Relaxed surfaces of Ta2N3 (Pnma)

Miller indices refer to the conventional cell with roughly a = 8.2 Å, b = 3.0 Å, c = 8.1 Å. A slab's termination, or an adsorbate's site, needn't be the most stable one. Unless it was free, the lattice is the bulk crystal's, which may come from another functional.

A (100) slab with N added as an adsorbate (N49Ta32), relaxed in RPBE with the first 40 atoms held:
81
Lattice="6.0212 0 0 0 8.2348 0 0 0 30.9226" pbc="T T F"
N 0.753 3.177 5.599
N 3.763 3.177 5.599
Ta 2.258 3.983 6.46
Ta 5.269 3.983 6.46
N 0.753 5.621 6.973
N 3.763 5.621 6.973
N 2.258 0.368 7.08
N 5.269 0.368 7.08
Ta 2.258 6.752 7.89
Ta 5.269 6.752 7.89
Ta 0.753 1.303 8.122
Ta 3.763 1.303 8.122
N 2.258 3.028 8.237
N 5.269 3.028 8.237
N 0.753 7.682 9.108
N 3.763 7.682 9.108
N 2.258 5.444 9.612
N 5.269 5.444 9.612
Ta 0.753 3.958 9.694
Ta 3.763 3.958 9.694
N 0.753 1.684 10.259
N 3.763 1.684 10.259
Ta 2.258 0.15 10.559
Ta 5.269 0.15 10.559
N 2.258 3.647 11.204
N 5.269 3.647 11.204
N 0.753 7.155 11.701
N 3.763 7.155 11.701
Ta 2.258 5.642 11.922
Ta 5.269 5.642 11.922
Ta 0.753 2.536 12.372
Ta 3.763 2.536 12.372
N 2.258 0.999 12.557
N 5.269 0.999 12.557
N 0.753 4.481 13.146
N 3.763 4.481 13.146
Ta 0.753 8.137 13.758
Ta 3.763 8.137 13.758
N 2.258 6.563 13.914
N 5.269 6.563 13.914
N 0.754 2.475 14.511
N 3.762 2.475 14.511
Ta 2.258 4.047 14.659
Ta 5.269 4.049 14.665
N 2.258 0.394 15.269
N 5.269 0.394 15.273
N 0.759 5.138 15.879
N 3.757 5.138 15.879
Ta 2.258 6.684 16.048
Ta 5.269 6.686 16.053
Ta 0.764 1.532 16.479
Ta 3.752 1.532 16.479
N 2.258 3.056 16.709
N 5.269 3.056 16.707
N 0.751 7.774 17.224
N 3.765 7.774 17.224
Ta 0.76 4.268 17.846
Ta 3.756 4.268 17.846
N 2.258 5.81 18.237
N 5.269 5.808 18.175
N 0.753 1.385 18.747
N 3.763 1.385 18.747
Ta 2.258 8.074 18.74
Ta 5.269 8.11 18.776
N 2.258 3.6 19.309
N 5.269 3.604 19.271
N 0.694 7.227 20.142
N 3.822 7.227 20.142
Ta 5.269 5.443 20.31
Ta 0.734 2.601 20.445
Ta 3.782 2.601 20.445
Ta 2.258 5.515 20.449
N 5.269 1.403 21.33
N 0.716 4.503 21.29
N 3.8 4.503 21.29
N 2.258 1.652 21.6
Ta 0.779 8.048 22.09
Ta 3.737 8.048 22.09
N 2.258 6.747 22.245
N 2.258 1.12 22.896
N 5.269 7.284 22.95
